Relaxed structures: P21/c LaTaO4(001) on P-43m Cu3VSe4(110)

1 cell of LaTaO4(001) on 1 of Cu3VSe4(110), with [010] along [001]; the film is strained by +3.0% and −0.3% in the plane and −0.3% along its normal. The learned potential PET-MAD placed the film on the substrate, for up to three pairs of terminations. DFT then relaxed up to 6 Å on each side of the interface, with the rest of the substrate held and the rest of the film rigid, and the same atoms of each slab alone.

The interface (18 Cu, 10 La, 40 O, 24 Se, 10 Ta and 6 V atoms), relaxed in r2SCAN+rVV10:
108
Lattice="5.5464 0 0 0 7.8438 0 0 0 56" pbc="T T F"
Se 4.11 0.018 6.59
Cu 3.091 2.006 7.051
Se 1.463 5.954 8.448
Cu 5.542 0.001 8.498
V 2.76 7.822 8.526
Se 1.378 1.976 8.574
Se 4.127 7.818 10.434
Cu 2.793 1.952 10.494
Se 4.128 3.928 10.528
Cu 2.732 5.874 10.463
Se 1.415 2.002 12.445
Cu 0 3.922 12.445
V 2.773 3.922 12.445
Se 1.415 5.842 12.445
Se 4.131 0 14.446
Cu 2.773 1.961 14.406
Se 4.131 3.922 14.365
Cu 2.773 5.883 14.406
Cu 0 0 16.367
V 2.773 0 16.367
Se 1.415 1.92 16.367
Se 1.415 5.923 16.367
Se 4.131 0 18.287
Cu 2.773 1.961 18.328
Cu 2.773 5.883 18.328
Se 4.131 3.922 18.368
Se 1.415 2.002 20.289
Cu 0 3.922 20.289
V 2.773 3.922 20.289
Se 1.415 5.842 20.289
Cu 2.773 1.961 22.25
Se 4.131 3.922 22.209
Cu 2.773 5.883 22.25
Se 4.131 0 22.29
Cu 0 0 24.21
V 2.773 0 24.21
Se 1.415 1.92 24.21
Se 1.415 5.923 24.21
Se 4.152 3.88 26.13
Cu 2.829 5.857 26.124
Se 4.142 7.842 26.124
Cu 2.749 1.94 26.191
Cu 0.098 3.883 27.989
V 2.843 3.923 28.095
Se 1.451 5.86 28.07
Se 1.546 2.013 28.24
Se 4.256 3.998 29.908
Cu 2.879 5.867 29.865
O 3.178 6.988 31.329
La 5.34 0.298 31.67
O 1.234 2.643 31.854
O 0.875 5.534 32.32
O 4.331 2.201 32.389
Ta 5.494 3.803 32.521
O 3.683 4.695 33.048
Ta 2.647 6.306 33.085
O 1.337 0.075 33.374
O 4.033 7.555 33.651
La 2.567 2.062 33.846
O 0.522 3.552 34.305
O 2.246 5.973 35.067
La 0.082 7.255 35.414
O 4.137 1.956 35.676
O 1.201 1.485 35.976
Ta 0.017 3.107 36.221
O 4.568 4.786 36.294
O 1.77 3.884 36.868
Ta 2.788 5.547 36.964
O 3.99 7.173 37.176
O 1.358 6.748 37.445
La 2.853 1.38 37.72
O 5.003 2.684 38.075
O 3.187 5.189 38.875
La 5.334 6.5 39.229
O 1.28 1.122 39.505
O 4.197 0.702 39.771
Ta 5.398 2.329 39.974
O 0.873 3.991 40.082
O 3.65 3.09 40.683
Ta 2.627 4.751 40.774
O 1.426 6.379 40.987
O 4.059 5.95 41.256
La 2.562 0.582 41.532
O 0.416 1.892 41.887
O 2.227 4.394 42.687
La 0.083 5.699 43.039
O 4.136 0.327 43.316
O 1.221 7.751 43.58
Ta 0.019 1.533 43.784
O 4.542 3.192 43.893
O 1.815 2.287 44.461
Ta 2.787 3.978 44.501
O 3.958 5.598 44.775
O 1.334 5.076 45.079
La 2.883 7.724 45.348
O 5.048 1.086 45.675
O 3.326 3.545 46.432
La 5.361 5.009 46.922
O 1.269 7.282 47.107
O 4.114 6.984 47.4
O 0.946 2.325 47.731
Ta 5.429 0.712 47.774
Ta 2.726 3.237 48.156
O 3.622 1.529 48.456
O 1.487 4.748 48.517
O 3.966 4.402 48.917
La 2.502 6.751 49.035
O 0.43 0.093 49.434

The strained slab of P21/c LaTaO4(001) alone (10 La, 40 O and 10 Ta atoms), relaxed in r2SCAN+rVV10:
60
Lattice="5.5464 0 0 0 7.8438 0 0 0 32" pbc="T T F"
O 3.267 6.953 6.946
La 5.293 0.333 7.353
O 1.217 2.649 7.478
O 4.278 2.332 7.845
O 0.886 5.537 7.915
Ta 5.529 3.836 8.221
Ta 2.689 6.351 8.607
O 3.75 4.737 8.669
O 1.37 0.068 8.981
O 4.048 7.635 9.291
La 2.608 2.052 9.461
O 0.578 3.532 9.947
O 2.299 5.968 10.703
La 0.13 7.191 11.04
O 4.139 1.99 11.297
O 1.212 1.464 11.599
Ta 0.046 3.089 11.879
O 4.624 4.78 11.93
O 1.8 3.871 12.493
Ta 2.818 5.535 12.588
O 4.02 7.161 12.8
O 1.388 6.736 13.069
La 2.883 1.367 13.344
O 5.033 2.672 13.699
O 3.217 5.176 14.5
La 5.364 6.487 14.853
O 1.31 1.11 15.129
O 4.227 0.69 15.395
Ta 5.428 2.317 15.598
O 0.903 3.978 15.707
O 3.68 3.077 16.307
Ta 2.657 4.739 16.399
O 1.456 6.366 16.611
O 4.089 5.938 16.88
La 2.592 0.569 17.156
O 0.446 1.88 17.511
O 2.257 4.381 18.311
La 0.113 5.686 18.663
O 4.166 0.314 18.94
O 1.251 7.738 19.204
Ta 0.049 1.521 19.408
O 4.572 3.18 19.517
O 1.845 2.275 20.085
Ta 2.817 3.965 20.126
O 3.988 5.586 20.399
O 1.364 5.063 20.703
La 2.913 7.712 20.972
O 5.078 1.073 21.299
O 3.356 3.533 22.057
La 5.391 4.997 22.546
O 1.299 7.269 22.732
O 4.144 6.972 23.024
Ta 5.459 0.699 23.398
O 0.976 2.312 23.355
Ta 2.756 3.225 23.781
O 3.652 1.516 24.081
O 1.517 4.736 24.142
O 3.996 4.39 24.541
La 2.532 6.738 24.659
O 0.46 0.081 25.058
